Relaxed crystal structures

Zn15CoV16O48 (P1), relaxed in r2SCAN+U:
{"group": "P1", "cell": {"a": 10.075, "b": 9.898, "c": 11.382, "alpha": 79.6, "beta": 111.05, "gamma": 62.19}, "sites": [["Co", "1a", 0.2246, 0.2211, 0.7041], ["Zn", "1a", 0.7794, 0.7803, 0.2962], ["Zn", "1a", 0.4298, 0.9316, 0.2879], ["Zn", "1a", 0.5745, 0.0707, 0.7132], ["Zn", "1a", 0.7237, 0.221, 0.2041], ["Zn", "1a", 0.2793, 0.7792, 0.7958], ["Zn", "1a", 0.93, 0.9304, 0.7874], ["Zn", "1a", 0.0735, 0.0699, 0.2128], ["Zn", "1a", 0.2241, 0.7211, 0.2043], ["Zn", "1a", 0.7791, 0.2793, 0.7956], ["Zn", "1a", 0.4298, 0.4305, 0.7874], ["Zn", "1a", 0.5738, 0.5694, 0.2129], ["Zn", "1a", 0.7245, 0.7218, 0.7049], ["Zn", "1a", 0.2795, 0.2802, 0.296], ["Zn", "1a", 0.93, 0.4315, 0.2879], ["Zn", "1a", 0.0735, 0.5712, 0.7129], ["V", "1a", 0.4308, 0.17, 0.0142], ["V", "1a", 0.5723, 0.8294, -0.014], ["V", "1a", 0.2402, 0.9842, -0.0084], ["V", "1a", 0.7632, 0.0154, 0.009], ["V", "1a", 0.9314, 0.1714, 0.5151], ["V", "1a", 0.0721, 0.8314, 0.4856], ["V", "1a", 0.7399, 0.986, 0.4912], ["V", "1a", 0.2636, 0.0168, 0.5093], ["V", "1a", 0.4317, 0.6714, 0.5153], ["V", "1a", 0.5719, 0.3313, 0.4856], ["V", "1a", 0.2397, 0.4864, 0.4909], ["V", "1a", 0.7635, 0.5169, 0.5093], ["V", "1a", 0.9315, 0.6701, 0.0149], ["V", "1a", 0.0717, 0.3299, -0.0147], ["V", "1a", 0.74, 0.4844, -0.0088], ["V", "1a", 0.2636, 0.5152, 0.0092], ["O", "1a", 0.489, 0.2723, 0.1087], ["O", "1a", 0.5144, 0.7275, 0.8911], ["O", "1a", 0.5247, 0.199, 0.8969], ["O", "1a", 0.4779, 0.8001, 0.1024], ["O", "1a", 0.6547, 0.9427, 0.1048], ["O", "1a", 0.3495, 0.0565, 0.8969], ["O", "1a", 0.6925, 0.8821, 0.9011], ["O", "1a", 0.3109, 0.1178, 0.0996], ["O", "1a", 0.3531, 0.0788, 0.6289], ["O", "1a", 0.6508, 0.9242, 0.3718], ["O", "1a", 0.8005, 0.5748, 0.3614], ["O", "1a", 0.2035, 0.4284, 0.6394], ["O", "1a", 0.9893, 0.2735, 0.6099], ["O", "1a", 0.0142, 0.7292, 0.3911], ["O", "1a", 0.0261, 0.2009, 0.3989], ["O", "1a", 0.9777, 0.8023, 0.6022], ["O", "1a", 0.1547, 0.9439, 0.6051], ["O", "1a", 0.849, 0.0587, 0.3956], ["O", "1a", 0.1923, 0.884, 0.4011], ["O", "1a", 0.8109, 0.119, 0.5995], ["O", "1a", 0.8521, 0.0776, 0.128], ["O", "1a", 0.151, 0.9225, 0.872], ["O", "1a", 0.2997, 0.5739, 0.8606], ["O", "1a", 0.7035, 0.4262, 0.1395], ["O", "1a", 0.4893, 0.7737, 0.6098], ["O", "1a", 0.5143, 0.2291, 0.3908], ["O", "1a", 0.5261, 0.7008, 0.3989], ["O", "1a", 0.4775, 0.302, 0.602], ["O", "1a", 0.6545, 0.444, 0.6049], ["O", "1a", 0.3489, 0.5588, 0.3957], ["O", "1a", 0.6923, 0.384, 0.4012], ["O", "1a", 0.3112, 0.6191, 0.5995], ["O", "1a", 0.3527, 0.577, 0.1286], ["O", "1a", 0.6507, 0.4226, 0.8719], ["O", "1a", 0.7995, 0.074, 0.8604], ["O", "1a", 0.2036, 0.9263, 0.1398], ["O", "1a", 0.9891, 0.7726, 0.1092], ["O", "1a", 0.0143, 0.2274, 0.891], ["O", "1a", 0.0258, 0.6993, 0.8982], ["O", "1a", 0.9775, 0.3005, 0.1019], ["O", "1a", 0.1545, 0.4427, 0.1046], ["O", "1a", 0.8489, 0.5573, 0.8957], ["O", "1a", 0.1919, 0.3824, 0.9005], ["O", "1a", 0.8115, 0.6173, 0.0997], ["O", "1a", 0.8529, 0.5784, 0.6289], ["O", "1a", 0.151, 0.4241, 0.3717], ["O", "1a", 0.3002, 0.075, 0.3612], ["O", "1a", 0.7038, 0.9272, 0.6397]]}

SrZn15V16O48 (P1), relaxed in r2SCAN+U:
{"group": "P1", "cell": {"a": 10.148, "b": 9.99, "c": 11.4, "alpha": 79.49, "beta": 110.34, "gamma": 61.62}, "sites": [["Sr", "1a", 0.1985, 0.2452, 0.7043], ["Zn", "1a", 0.787, 0.7787, 0.3048], ["Zn", "1a", 0.4356, 0.9356, 0.2951], ["Zn", "1a", 0.5799, 0.0685, 0.7112], ["Zn", "1a", 0.7224, 0.2124, 0.1969], ["Zn", "1a", 0.283, 0.7753, 0.7933], ["Zn", "1a", 0.936, 0.9248, 0.7878], ["Zn", "1a", 0.073, 0.0639, 0.2087], ["Zn", "1a", 0.2173, 0.7169, 0.2005], ["Zn", "1a", 0.7816, 0.2742, 0.7905], ["Zn", "1a", 0.4296, 0.4266, 0.7848], ["Zn", "1a", 0.5665, 0.5543, 0.205], ["Zn", "1a", 0.7259, 0.7156, 0.7035], ["Zn", "1a", 0.2746, 0.2868, 0.2966], ["Zn", "1a", 0.932, 0.4377, 0.2914], ["Zn", "1a", 0.0667, 0.5905, 0.7203], ["V", "1a", 0.4383, 0.1552, 0.022], ["V", "1a", 0.5792, 0.8139, -0.0064], ["V", "1a", 0.2496, 0.967, -0.0007], ["V", "1a", 0.7613, 0.0071, 0.0052], ["V", "1a", 0.9179, 0.1751, 0.5059], ["V", "1a", 0.0741, 0.8385, 0.4859], ["V", "1a", 0.7384, 0.9901, 0.4929], ["V", "1a", 0.2627, 0.0218, 0.5072], ["V", "1a", 0.4292, 0.6788, 0.5127], ["V", "1a", 0.5637, 0.3361, 0.4828], ["V", "1a", 0.2364, 0.5008, 0.489], ["V", "1a", 0.7555, 0.5206, 0.5065], ["V", "1a", 0.9292, 0.6622, 0.0101], ["V", "1a", 0.0739, 0.3195, -0.0152], ["V", "1a", 0.7402, 0.4749, -0.0117], ["V", "1a", 0.2637, 0.506, 0.0073], ["O", "1a", 0.4889, 0.2648, 0.1095], ["O", "1a", 0.5195, 0.7184, 0.8938], ["O", "1a", 0.5206, 0.1901, 0.8958], ["O", "1a", 0.4848, 0.779, 0.1091], ["O", "1a", 0.6625, 0.9311, 0.1107], ["O", "1a", 0.369, 0.0297, 0.9202], ["O", "1a", 0.6932, 0.8738, 0.9022], ["O", "1a", 0.3116, 0.1082, 0.1032], ["O", "1a", 0.3686, 0.0687, 0.6242], ["O", "1a", 0.6516, 0.9284, 0.3728], ["O", "1a", 0.8141, 0.5724, 0.3739], ["O", "1a", 0.2, 0.4718, 0.6348], ["O", "1a", 0.9442, 0.2758, 0.6081], ["O", "1a", 0.0138, 0.7421, 0.3882], ["O", "1a", 0.0269, 0.213, 0.4076], ["O", "1a", 0.976, 0.8141, 0.6021], ["O", "1a", 0.1512, 0.9516, 0.6041], ["O", "1a", 0.8458, 0.0651, 0.3917], ["O", "1a", 0.1892, 0.894, 0.3989], ["O", "1a", 0.7978, 0.1213, 0.5948], ["O", "1a", 0.8511, 0.0689, 0.1217], ["O", "1a", 0.1562, 0.9143, 0.8741], ["O", "1a", 0.3022, 0.57, 0.8613], ["O", "1a", 0.7026, 0.4157, 0.1345], ["O", "1a", 0.4901, 0.7771, 0.6058], ["O", "1a", 0.5078, 0.2332, 0.3903], ["O", "1a", 0.5253, 0.7069, 0.3966], ["O", "1a", 0.4722, 0.3068, 0.6018], ["O", "1a", 0.6443, 0.4503, 0.6015], ["O", "1a", 0.3451, 0.5658, 0.3933], ["O", "1a", 0.6773, 0.3924, 0.3921], ["O", "1a", 0.3129, 0.6338, 0.5976], ["O", "1a", 0.3439, 0.5709, 0.1241], ["O", "1a", 0.6514, 0.4145, 0.8697], ["O", "1a", 0.7953, 0.0706, 0.8544], ["O", "1a", 0.2006, 0.9177, 0.1381], ["O", "1a", 0.9872, 0.7658, 0.101], ["O", "1a", 0.0193, 0.2192, 0.8888], ["O", "1a", 0.0251, 0.6897, 0.8899], ["O", "1a", 0.9755, 0.2912, 0.0961], ["O", "1a", 0.1521, 0.4358, 0.1008], ["O", "1a", 0.8503, 0.5491, 0.8942], ["O", "1a", 0.1985, 0.368, 0.8993], ["O", "1a", 0.8179, 0.6041, 0.1015], ["O", "1a", 0.8621, 0.5674, 0.6316], ["O", "1a", 0.1522, 0.4308, 0.3755], ["O", "1a", 0.2921, 0.0839, 0.3558], ["O", "1a", 0.7064, 0.92, 0.6398]]}

Zn15V16SbO48 (P1), relaxed in r2SCAN+U:
{"group": "P1", "cell": {"a": 9.906, "b": 10.114, "c": 11.29, "alpha": 69.01, "beta": 99.68, "gamma": 62.18}, "sites": [["Sb", "1a", 0.1633, 0.1793, 0.7307], ["Zn", "1a", 0.8146, 0.8204, 0.2889], ["Zn", "1a", 0.4639, 0.9726, 0.2982], ["Zn", "1a", 0.5233, 0.0404, 0.7054], ["Zn", "1a", 0.6738, 0.1774, 0.2169], ["Zn", "1a", 0.3326, 0.8028, 0.7821], ["Zn", "1a", 0.975, 0.9585, 0.799], ["Zn", "1a", 0.02, 0.0313, 0.2078], ["Zn", "1a", 0.1734, 0.6706, 0.2192], ["Zn", "1a", 0.8163, 0.3195, 0.7877], ["Zn", "1a", 0.4708, 0.4685, 0.7941], ["Zn", "1a", 0.5221, 0.5377, 0.2011], ["Zn", "1a", 0.6656, 0.6816, 0.717], ["Zn", "1a", 0.3188, 0.3178, 0.2906], ["Zn", "1a", 0.9691, 0.4608, 0.3021], ["Zn", "1a", 0.0128, 0.5416, 0.7048], ["V", "1a", 0.4236, 0.1792, -0.012], ["V", "1a", 0.5887, 0.8171, 0.0113], ["V", "1a", 0.2444, 0.9718, 0.0261], ["V", "1a", 0.7676, 0.0097, -0.0062], ["V", "1a", 0.9022, 0.1757, 0.4869], ["V", "1a", 0.0704, 0.8181, 0.5155], ["V", "1a", 0.7252, 0.9848, 0.513], ["V", "1a", 0.2485, 0.0151, 0.4905], ["V", "1a", 0.4091, 0.6784, 0.4895], ["V", "1a", 0.5797, 0.3234, 0.5098], ["V", "1a", 0.2418, 0.4803, 0.5088], ["V", "1a", 0.7488, 0.5246, 0.4894], ["V", "1a", 0.9155, 0.6761, -0.0095], ["V", "1a", 0.081, 0.3264, 0.0085], ["V", "1a", 0.7372, 0.4807, 0.0118], ["V", "1a", 0.2651, 0.5097, -0.0051], ["O", "1a", 0.4472, 0.2707, 0.1055], ["O", "1a", 0.5575, 0.7191, 0.8961], ["O", "1a", 0.5266, 0.2344, 0.8927], ["O", "1a", 0.464, 0.7707, 0.1077], ["O", "1a", 0.6282, 0.944, 0.0994], ["O", "1a", 0.3676, 0.064, 0.8965], ["O", "1a", 0.6999, 0.9006, 0.8942], ["O", "1a", 0.3032, 0.0923, 0.1065], ["O", "1a", 0.3051, 0.0615, 0.6479], ["O", "1a", 0.669, 0.949, 0.3636], ["O", "1a", 0.8198, 0.5995, 0.3717], ["O", "1a", 0.1486, 0.3892, 0.6421], ["O", "1a", 0.9391, 0.2728, 0.6079], ["O", "1a", 0.0384, 0.7269, 0.4048], ["O", "1a", 0.0168, 0.2306, 0.3971], ["O", "1a", 0.9644, 0.7687, 0.6148], ["O", "1a", 0.1246, 0.9402, 0.6007], ["O", "1a", 0.8617, 0.0564, 0.4008], ["O", "1a", 0.1867, 0.9054, 0.395], ["O", "1a", 0.8079, 0.0868, 0.6107], ["O", "1a", 0.8182, 0.0513, 0.1399], ["O", "1a", 0.1815, 0.957, 0.85], ["O", "1a", 0.3319, 0.5942, 0.8766], ["O", "1a", 0.6705, 0.3973, 0.1297], ["O", "1a", 0.4323, 0.7784, 0.6106], ["O", "1a", 0.5484, 0.2219, 0.3982], ["O", "1a", 0.5178, 0.739, 0.3985], ["O", "1a", 0.4644, 0.2691, 0.6119], ["O", "1a", 0.623, 0.4452, 0.5997], ["O", "1a", 0.3571, 0.5692, 0.3977], ["O", "1a", 0.6885, 0.4084, 0.3915], ["O", "1a", 0.2985, 0.6002, 0.608], ["O", "1a", 0.3214, 0.546, 0.1429], ["O", "1a", 0.675, 0.4498, 0.8598], ["O", "1a", 0.8368, 0.0941, 0.8759], ["O", "1a", 0.157, 0.9024, 0.1248], ["O", "1a", 0.9436, 0.7737, 0.1065], ["O", "1a", 0.0612, 0.2248, 0.8755], ["O", "1a", 0.0317, 0.7271, 0.9021], ["O", "1a", 0.9741, 0.2599, 0.0952], ["O", "1a", 0.1336, 0.4324, 0.1015], ["O", "1a", 0.8718, 0.5576, 0.8978], ["O", "1a", 0.1949, 0.4001, 0.8974], ["O", "1a", 0.8174, 0.5821, 0.1086], ["O", "1a", 0.8089, 0.5549, 0.6398], ["O", "1a", 0.1679, 0.4514, 0.3572], ["O", "1a", 0.3207, 0.0991, 0.378], ["O", "1a", 0.6548, 0.9027, 0.6291]]}

YZn15V16O48 (P1), relaxed in r2SCAN+U:
{"group": "P1", "cell": {"a": 9.953, "b": 10.12, "c": 11.352, "alpha": 69.5, "beta": 100.46, "gamma": 62.03}, "sites": [["Y", "1a", 0.1636, 0.1903, 0.7085], ["Zn", "1a", 0.8179, 0.8139, 0.2917], ["Zn", "1a", 0.4672, 0.9701, 0.2971], ["Zn", "1a", 0.5375, 0.0299, 0.701], ["Zn", "1a", 0.6817, 0.1751, 0.2115], ["Zn", "1a", 0.3261, 0.8042, 0.7886], ["Zn", "1a", 0.9726, 0.9655, 0.7943], ["Zn", "1a", 0.0271, 0.0282, 0.2039], ["Zn", "1a", 0.1789, 0.6764, 0.2105], ["Zn", "1a", 0.8203, 0.3185, 0.7837], ["Zn", "1a", 0.4738, 0.4645, 0.7921], ["Zn", "1a", 0.525, 0.5289, 0.198], ["Zn", "1a", 0.6753, 0.6763, 0.711], ["Zn", "1a", 0.3148, 0.3194, 0.2887], ["Zn", "1a", 0.9687, 0.4615, 0.2989], ["Zn", "1a", 0.0185, 0.5446, 0.7039], ["V", "1a", 0.4273, 0.1721, -0.0107], ["V", "1a", 0.5865, 0.8127, 0.0173], ["V", "1a", 0.2413, 0.9785, 0.0151], ["V", "1a", 0.769, 0.0081, -0.0096], ["V", "1a", 0.9037, 0.178, 0.4879], ["V", "1a", 0.0768, 0.825, 0.5139], ["V", "1a", 0.7285, 0.9878, 0.5064], ["V", "1a", 0.26, 0.016, 0.4895], ["V", "1a", 0.4122, 0.6822, 0.4861], ["V", "1a", 0.5764, 0.322, 0.5107], ["V", "1a", 0.2288, 0.4987, 0.5001], ["V", "1a", 0.7477, 0.519, 0.4856], ["V", "1a", 0.9216, 0.6759, -0.0161], ["V", "1a", 0.082, 0.3177, 0.0113], ["V", "1a", 0.7366, 0.4836, 0.0077], ["V", "1a", 0.267, 0.5055, -0.0087], ["O", "1a", 0.4518, 0.2698, 0.1025], ["O", "1a", 0.5523, 0.719, 0.9003], ["O", "1a", 0.5234, 0.232, 0.8903], ["O", "1a", 0.4793, 0.7604, 0.1094], ["O", "1a", 0.6384, 0.9352, 0.1015], ["O", "1a", 0.3786, 0.0477, 0.9088], ["O", "1a", 0.6948, 0.8972, 0.8953], ["O", "1a", 0.3075, 0.0934, 0.1047], ["O", "1a", 0.3338, 0.0462, 0.6392], ["O", "1a", 0.6717, 0.9489, 0.3591], ["O", "1a", 0.8242, 0.595, 0.3749], ["O", "1a", 0.1636, 0.4206, 0.6238], ["O", "1a", 0.9124, 0.2787, 0.606], ["O", "1a", 0.0434, 0.7323, 0.3942], ["O", "1a", 0.0322, 0.2318, 0.4083], ["O", "1a", 0.9712, 0.7699, 0.6067], ["O", "1a", 0.1354, 0.9361, 0.6031], ["O", "1a", 0.8617, 0.0579, 0.3994], ["O", "1a", 0.1858, 0.9069, 0.3938], ["O", "1a", 0.7947, 0.0934, 0.6077], ["O", "1a", 0.823, 0.0518, 0.1337], ["O", "1a", 0.1806, 0.946, 0.8594], ["O", "1a", 0.3319, 0.5893, 0.8732], ["O", "1a", 0.6758, 0.396, 0.1279], ["O", "1a", 0.4441, 0.7743, 0.6026], ["O", "1a", 0.5451, 0.2241, 0.3962], ["O", "1a", 0.5148, 0.7389, 0.3897], ["O", "1a", 0.4675, 0.2701, 0.6033], ["O", "1a", 0.6169, 0.4485, 0.5986], ["O", "1a", 0.3565, 0.5643, 0.3985], ["O", "1a", 0.6709, 0.4151, 0.3893], ["O", "1a", 0.3013, 0.6031, 0.6027], ["O", "1a", 0.3215, 0.5479, 0.1361], ["O", "1a", 0.6774, 0.4472, 0.8593], ["O", "1a", 0.8295, 0.0972, 0.8703], ["O", "1a", 0.1718, 0.8973, 0.1274], ["O", "1a", 0.9508, 0.7738, 0.0978], ["O", "1a", 0.0593, 0.2184, 0.8918], ["O", "1a", 0.0247, 0.7311, 0.8897], ["O", "1a", 0.9785, 0.2601, 0.1032], ["O", "1a", 0.1334, 0.4368, 0.0975], ["O", "1a", 0.8691, 0.5554, 0.8988], ["O", "1a", 0.195, 0.3962, 0.8952], ["O", "1a", 0.8109, 0.5931, 0.1043], ["O", "1a", 0.8238, 0.5447, 0.6406], ["O", "1a", 0.1684, 0.4564, 0.3566], ["O", "1a", 0.3225, 0.1012, 0.3693], ["O", "1a", 0.6711, 0.8935, 0.6263]]}

MgZn15V16O48 (P1), relaxed in r2SCAN+U:
{"group": "P1", "cell": {"a": 10.043, "b": 10.048, "c": 11.6, "alpha": 73.45, "beta": 106.06, "gamma": 61.79}, "sites": [["Mg", "1a", 0.2026, 0.1943, 0.7027], ["Zn", "1a", 0.7973, 0.7975, 0.3045], ["Zn", "1a", 0.4524, 0.9536, 0.3045], ["Zn", "1a", 0.5531, 0.0406, 0.7003], ["Zn", "1a", 0.7071, 0.1939, 0.2006], ["Zn", "1a", 0.2991, 0.7962, 0.8036], ["Zn", "1a", 0.9553, 0.9538, 0.8037], ["Zn", "1a", 0.0549, 0.0415, 0.201], ["Zn", "1a", 0.2075, 0.6934, 0.202], ["Zn", "1a", 0.799, 0.2979, 0.8037], ["Zn", "1a", 0.4543, 0.4526, 0.8039], ["Zn", "1a", 0.554, 0.5412, 0.2001], ["Zn", "1a", 0.7066, 0.693, 0.7009], ["Zn", "1a", 0.2963, 0.2985, 0.3037], ["Zn", "1a", 0.9523, 0.4536, 0.3036], ["Zn", "1a", 0.0535, 0.5439, 0.7007], ["V", "1a", 0.4236, 0.1734, 0.0052], ["V", "1a", 0.5766, 0.8271, 0.0067], ["V", "1a", 0.2295, 0.9954, -0.0017], ["V", "1a", 0.7554, 0.0219, -0.0029], ["V", "1a", 0.9198, 0.1756, 0.5034], ["V", "1a", 0.0747, 0.8277, 0.5051], ["V", "1a", 0.7265, 0.996, 0.4976], ["V", "1a", 0.2535, 0.0229, 0.4982], ["V", "1a", 0.4211, 0.6748, 0.5049], ["V", "1a", 0.5743, 0.3272, 0.5058], ["V", "1a", 0.2267, 0.4948, 0.499], ["V", "1a", 0.7521, 0.5226, 0.4965], ["V", "1a", 0.9225, 0.6752, 0.0042], ["V", "1a", 0.0761, 0.3275, 0.0052], ["V", "1a", 0.7281, 0.4961, -0.0027], ["V", "1a", 0.2546, 0.5219, -0.0028], ["O", "1a", 0.4748, 0.2659, 0.1011], ["O", "1a", 0.5311, 0.7288, 0.8944], ["O", "1a", 0.5231, 0.2197, 0.8944], ["O", "1a", 0.4834, 0.7739, 0.1013], ["O", "1a", 0.6468, 0.9396, 0.1026], ["O", "1a", 0.3551, 0.0653, 0.9017], ["O", "1a", 0.6843, 0.8987, 0.8986], ["O", "1a", 0.309, 0.1043, 0.1026], ["O", "1a", 0.3368, 0.0633, 0.6282], ["O", "1a", 0.6611, 0.9392, 0.3678], ["O", "1a", 0.8099, 0.5891, 0.367], ["O", "1a", 0.1854, 0.4085, 0.6278], ["O", "1a", 0.9687, 0.2683, 0.5983], ["O", "1a", 0.0297, 0.7282, 0.395], ["O", "1a", 0.0205, 0.2207, 0.3931], ["O", "1a", 0.9822, 0.776, 0.6012], ["O", "1a", 0.1435, 0.9413, 0.6014], ["O", "1a", 0.8506, 0.0666, 0.3983], ["O", "1a", 0.1828, 0.8985, 0.3987], ["O", "1a", 0.8075, 0.1047, 0.6016], ["O", "1a", 0.8406, 0.0618, 0.1272], ["O", "1a", 0.1627, 0.9441, 0.8636], ["O", "1a", 0.3126, 0.5878, 0.8679], ["O", "1a", 0.687, 0.4092, 0.1263], ["O", "1a", 0.4734, 0.7668, 0.6007], ["O", "1a", 0.529, 0.2286, 0.3945], ["O", "1a", 0.52, 0.7207, 0.3935], ["O", "1a", 0.4821, 0.2741, 0.6015], ["O", "1a", 0.6435, 0.4409, 0.6018], ["O", "1a", 0.351, 0.5664, 0.3994], ["O", "1a", 0.6807, 0.3994, 0.3975], ["O", "1a", 0.308, 0.6044, 0.6022], ["O", "1a", 0.3391, 0.5625, 0.1268], ["O", "1a", 0.6624, 0.4402, 0.8667], ["O", "1a", 0.8138, 0.0882, 0.8683], ["O", "1a", 0.1862, 0.9096, 0.1257], ["O", "1a", 0.9752, 0.766, 0.1006], ["O", "1a", 0.032, 0.2293, 0.8927], ["O", "1a", 0.0226, 0.721, 0.8937], ["O", "1a", 0.9834, 0.2744, 0.1002], ["O", "1a", 0.1449, 0.4407, 0.1015], ["O", "1a", 0.8525, 0.5666, 0.8985], ["O", "1a", 0.1844, 0.3983, 0.8986], ["O", "1a", 0.8097, 0.6044, 0.1017], ["O", "1a", 0.8397, 0.5615, 0.6266], ["O", "1a", 0.1611, 0.4397, 0.3679], ["O", "1a", 0.3107, 0.0888, 0.3684], ["O", "1a", 0.686, 0.9086, 0.6269]]}

CaZn15V16O48 (P1), relaxed in r2SCAN+U:
{"group": "P1", "cell": {"a": 10.072, "b": 10.07, "c": 11.586, "alpha": 73.1, "beta": 105.03, "gamma": 61.53}, "sites": [["Ca", "1a", 0.1768, 0.1985, 0.7139], ["Zn", "1a", 0.8032, 0.7965, 0.3091], ["Zn", "1a", 0.4538, 0.9547, 0.3072], ["Zn", "1a", 0.552, 0.0391, 0.7028], ["Zn", "1a", 0.7062, 0.1907, 0.1997], ["Zn", "1a", 0.3063, 0.7949, 0.8036], ["Zn", "1a", 0.9627, 0.9558, 0.8021], ["Zn", "1a", 0.0551, 0.0406, 0.2029], ["Zn", "1a", 0.2051, 0.6887, 0.205], ["Zn", "1a", 0.8067, 0.2986, 0.802], ["Zn", "1a", 0.4602, 0.4509, 0.8028], ["Zn", "1a", 0.5484, 0.5375, 0.1954], ["Zn", "1a", 0.7047, 0.6854, 0.7014], ["Zn", "1a", 0.2958, 0.3005, 0.3021], ["Zn", "1a", 0.9544, 0.4556, 0.3039], ["Zn", "1a", 0.0454, 0.5514, 0.7013], ["V", "1a", 0.4304, 0.1699, 0.0085], ["V", "1a", 0.5869, 0.8196, 0.0163], ["V", "1a", 0.2384, 0.9884, 0.0071], ["V", "1a", 0.7611, 0.0199, -0.0024], ["V", "1a", 0.9089, 0.1766, 0.4948], ["V", "1a", 0.0743, 0.8289, 0.5061], ["V", "1a", 0.723, 0.994, 0.5007], ["V", "1a", 0.2524, 0.0249, 0.4989], ["V", "1a", 0.4173, 0.6763, 0.5046], ["V", "1a", 0.5727, 0.3261, 0.5065], ["V", "1a", 0.226, 0.4984, 0.4975], ["V", "1a", 0.7424, 0.5255, 0.4909], ["V", "1a", 0.9236, 0.6757, 0.0008], ["V", "1a", 0.08, 0.3258, 0.0062], ["V", "1a", 0.7305, 0.4953, -0.0034], ["V", "1a", 0.2558, 0.5217, -0.005], ["O", "1a", 0.4758, 0.2639, 0.1046], ["O", "1a", 0.5369, 0.7275, 0.8983], ["O", "1a", 0.5298, 0.2174, 0.8974], ["O", "1a", 0.4878, 0.7671, 0.1069], ["O", "1a", 0.6562, 0.9342, 0.108], ["O", "1a", 0.3755, 0.0514, 0.9219], ["O", "1a", 0.6882, 0.8977, 0.9002], ["O", "1a", 0.3091, 0.1027, 0.1064], ["O", "1a", 0.3409, 0.0588, 0.6269], ["O", "1a", 0.6613, 0.9375, 0.3701], ["O", "1a", 0.8156, 0.5882, 0.372], ["O", "1a", 0.1808, 0.4243, 0.6251], ["O", "1a", 0.9297, 0.2744, 0.5923], ["O", "1a", 0.0308, 0.7338, 0.3939], ["O", "1a", 0.0191, 0.2248, 0.396], ["O", "1a", 0.9786, 0.7802, 0.6016], ["O", "1a", 0.1391, 0.9455, 0.6016], ["O", "1a", 0.8479, 0.0676, 0.3961], ["O", "1a", 0.1813, 0.9015, 0.399], ["O", "1a", 0.8004, 0.1018, 0.6012], ["O", "1a", 0.8434, 0.0604, 0.1266], ["O", "1a", 0.17, 0.9495, 0.8614], ["O", "1a", 0.3195, 0.5864, 0.8689], ["O", "1a", 0.6881, 0.4056, 0.1242], ["O", "1a", 0.4703, 0.7691, 0.5976], ["O", "1a", 0.5277, 0.226, 0.3966], ["O", "1a", 0.5173, 0.7213, 0.3904], ["O", "1a", 0.4777, 0.2746, 0.6016], ["O", "1a", 0.6352, 0.4434, 0.6015], ["O", "1a", 0.35, 0.5675, 0.3997], ["O", "1a", 0.6685, 0.4039, 0.3903], ["O", "1a", 0.3067, 0.6075, 0.6026], ["O", "1a", 0.3342, 0.5632, 0.1246], ["O", "1a", 0.6652, 0.4435, 0.863], ["O", "1a", 0.8215, 0.0882, 0.8693], ["O", "1a", 0.1859, 0.9057, 0.127], ["O", "1a", 0.9756, 0.7655, 0.0978], ["O", "1a", 0.0432, 0.2256, 0.8915], ["O", "1a", 0.0265, 0.7221, 0.8915], ["O", "1a", 0.9829, 0.2728, 0.0971], ["O", "1a", 0.1446, 0.4405, 0.0994], ["O", "1a", 0.8568, 0.5653, 0.8977], ["O", "1a", 0.1906, 0.3951, 0.8984], ["O", "1a", 0.815, 0.5997, 0.1031], ["O", "1a", 0.8423, 0.5535, 0.6277], ["O", "1a", 0.16, 0.4446, 0.3655], ["O", "1a", 0.3058, 0.0935, 0.3653], ["O", "1a", 0.6836, 0.9029, 0.6291]]}
